Relaxed surfaces of Cu2SiZnS4 (I-4)

Miller indices refer to the conventional cell with roughly a = 5.3 Å, c = 10.3 Å. A slab's termination, or an adsorbate's site, needn't be the most stable one. Unless it was free, the lattice is the bulk crystal's, which may come from another functional.

A (101) slab (6 Cu, 12 S, 3 Si and 3 Zn atoms), relaxed in r2SCAN with the first 8 atoms held:
24
Lattice="5.2628 0 0 -2.6314 5.8062 0 0 0 27.5535" pbc="T T F"
Cu 2.631 3.421 11.761
S 3.999 1.686 12.454
Cu 0 5.728 12.934
S 1.228 3.9 13.539
Si 0 2.229 14.107
S 1.264 0.573 14.643
Zn 2.631 4.535 15.28
S -1.228 2.755 15.792
S -0.902 3.992 7.515
Cu 2.699 5.253 7.901
Cu 2.923 2.667 8.594
S 3.779 0.57 8.833
Si -0.033 4.625 9.371
S 1.248 2.986 9.969
Zn -0.005 1.121 10.63
S -1.227 5.142 11.075
Cu 2.66 1.011 16.481
S 1.378 5.079 17.122
Cu -0.053 3.381 17.709
S 1.181 1.51 18.147
Si 2.617 5.619 18.853
S -1.354 4.038 19.436
Zn 2.963 1.989 19.47
S 4.114 0.373 20.491

A (110) slab (12 Cu, 24 S, 6 Si and 6 Zn atoms), relaxed in r2SCAN:
48
Lattice="7.4427 0 0 0 10.3514 0 0 0 25.304" pbc="T T F"
S 3.701 1.039 7.006
S 7.287 6.24 6.962
Cu 1.15 7.742 7.676
Zn 2.459 2.569 7.8
S 5.409 9.001 8.669
S 5.678 3.877 8.769
Si 7.284 5.303 8.793
Si 3.797 10.327 8.847
S 1.742 4.152 9.046
S 1.893 9.231 8.98
Cu 3.828 4.933 9.393
Cu 7.22 10.019 9.398
S 3.723 1.221 10.642
Zn 5.554 2.675 10.745
S 7.358 6.411 10.67
Cu 5.65 7.946 10.662
Cu 1.936 2.631 10.75
Zn 1.786 7.777 10.799
S 0.026 1.326 10.9
S 3.771 6.551 10.944
Cu 3.729 0.018 12.65
S 1.978 3.992 12.619
S 5.704 9.161 12.614
Si 7.438 0.079 12.65
S 5.46 3.985 12.69
Cu 7.435 5.194 12.654
Si 3.726 5.255 12.654
S 1.743 9.168 12.685
S 7.393 1.376 14.36
S 3.696 6.501 14.404
Zn 1.935 2.601 14.505
S 3.806 1.235 14.634
Cu 5.514 2.771 14.642
Cu 1.786 7.806 14.554
Zn 5.61 7.851 14.559
S 7.441 6.396 14.662
Cu 3.944 4.843 15.906
Cu 7.336 10.108 15.911
S 1.829 4.055 16.324
S 1.979 9.328 16.258
Si 3.88 0.127 16.511
Si 7.367 5.152 16.457
S 5.486 9.052 16.535
S 5.755 3.826 16.635
Zn 1.263 7.744 17.504
Cu 2.572 2.567 17.628
S 3.877 1.064 18.342
S 0.02 6.215 18.298

A (101) slab (12 Cu, 24 S, 6 Si and 6 Zn atoms), relaxed in r2SCAN with the first 18 atoms held:
48
Lattice="6.3746 0 0 -2.0298 9.587 0 0 0 28.2138" pbc="T T F"
Cu 4.202 0.985 11.761
Cu 0 5.778 11.761
S 2.058 0.455 12.454
S 4.23 5.249 12.454
Cu 1.015 2.429 12.934
Cu 3.187 7.223 12.934
S 5.218 2.065 13.539
S 1.016 6.858 13.539
Si 4.202 3.874 14.107
Si 0 8.667 14.107
S 2.173 3.406 14.643
S 4.345 8.199 14.643
Zn 5.217 0.525 15.28
Zn 1.015 5.318 15.28
S 5.188 4.775 15.792
S 0.986 9.568 15.792
Cu 2.03 1.969 16.453
Cu 4.202 6.763 16.453
S 1.973 8.819 7.587
S -0.001 4.173 7.678
Cu 5.844 0.227 7.951
Cu 3.395 1.086 8.66
Cu -1.001 5.851 8.723
S 3.157 5.874 8.747
S 1.13 1.198 8.874
Si 0.026 3.038 9.356
Si 2.18 7.648 9.361
S 4.393 2.473 10.039
S 0.147 7.238 10.009
Zn 3.159 4.391 10.477
Zn -1.038 9.141 10.527
S 1.015 3.814 11.144
S 3.156 8.582 11.095
S -0.115 1.475 17.173
S 2.039 6.248 17.189
Cu 5.288 3.494 17.685
Cu 1.032 8.236 17.665
S 3.067 3.11 18.171
S -1.178 7.907 18.19
Si 6.24 0.151 18.848
Si 1.959 4.852 18.807
Zn 4.951 6.054 19.42
S 2.13 9.375 19.356
S 0.024 4.335 19.503
Zn 2.583 1.453 19.563
Cu 2.322 7.475 20.252
S 0.745 0.839 20.613
S 3.036 5.503 20.577

A (112) slab (8 Cu, 16 S, 4 Si and 4 Zn atoms), relaxed in r2SCAN with the first 12 atoms held:
32
Lattice="6.3746 0 0 0 7.4427 0 0 0 26.0947" pbc="T T F"
Cu 2.03 0 12.242
Cu 5.217 1.861 12.242
Si 2.03 3.721 12.242
Zn 5.217 5.582 12.242
S 3.045 1.959 12.941
S 0 3.696 12.953
S 3.016 5.483 12.982
S 6.26 0.025 13.113
Si 6.232 0 15.263
Zn 3.045 1.861 15.263
Cu 6.232 3.721 15.263
Cu 3.045 5.582 15.263
S 4.282 7.416 6.962
Si 4.251 7.402 8.916
Zn 1.008 1.727 9.642
Cu 4.237 3.676 9.731
Cu 0.993 5.649 9.718
S 5.186 1.704 9.938
S 5.202 5.655 9.906
S 2.277 7.387 9.93
S 2.032 3.721 10.08
S 4.207 7.414 15.941
S 0.856 1.743 16.025
S 0.888 5.69 15.963
S 4.056 3.744 16.139
Cu 0.483 2.322 18.146
Zn 0.491 5.112 18.14
Cu 4.558 0.093 18.171
Si 3.947 3.717 18.316
S 1.953 3.706 19.124
S 4.874 5.509 19.116
S 4.902 2.031 19.19

A (102) slab (12 Cu, 24 S, 6 Si and 6 Zn atoms), relaxed in r2SCAN with the first 16 atoms held:
48
Lattice="5.2628 0 0 0 14.7627 0 0 0 23.5505" pbc="T T F"
S 1.264 1.889 10.822
Si 0 3.629 10.84
S 1.228 5.395 10.833
Cu 0 7.32 10.84
Cu 0 11.01 10.84
S 1.403 12.85 10.76
Zn 0 14.701 10.84
S 1.368 9.146 10.945
S 4.035 3.592 12.605
Cu 2.631 1.753 12.685
Zn 2.631 5.444 12.685
S 3.895 7.394 12.667
Si 2.631 9.134 12.685
S 3.859 10.9 12.678
Cu 2.631 12.825 12.685
S 3.999 14.651 12.79
S 1.433 1.789 6.716
S 1.248 5.574 7.027
S 1.228 9.056 7.113
S 1.519 12.871 7.158
Cu 0.387 0.049 7.607
Zn 0.352 3.435 7.587
Cu 0.41 11.033 7.706
Si 0.38 7.282 7.78
Cu 2.324 1.72 8.773
Cu 2.569 5.436 8.942
Si 2.604 12.933 8.937
S 3.93 7.309 8.966
Zn 2.622 9.327 8.998
S 3.904 11.177 9.013
S 3.846 14.697 8.979
S 3.952 3.584 9.138
S 1.403 9.075 14.441
S 1.142 1.711 14.471
S 1.248 12.865 14.51
Si 0.009 14.59 14.537
Cu 5.172 7.282 14.601
Cu 5.069 3.66 14.68
S 1.456 5.374 14.679
Zn 5.098 10.93 14.754
Zn 2.95 1.684 15.793
Si 3.256 5.383 15.799
Cu 3.102 9.035 15.944
Cu 2.986 12.65 15.903
S 4.126 14.612 16.322
S 4.04 7.111 16.584
S 3.912 3.586 16.662
S 4.014 10.881 16.699
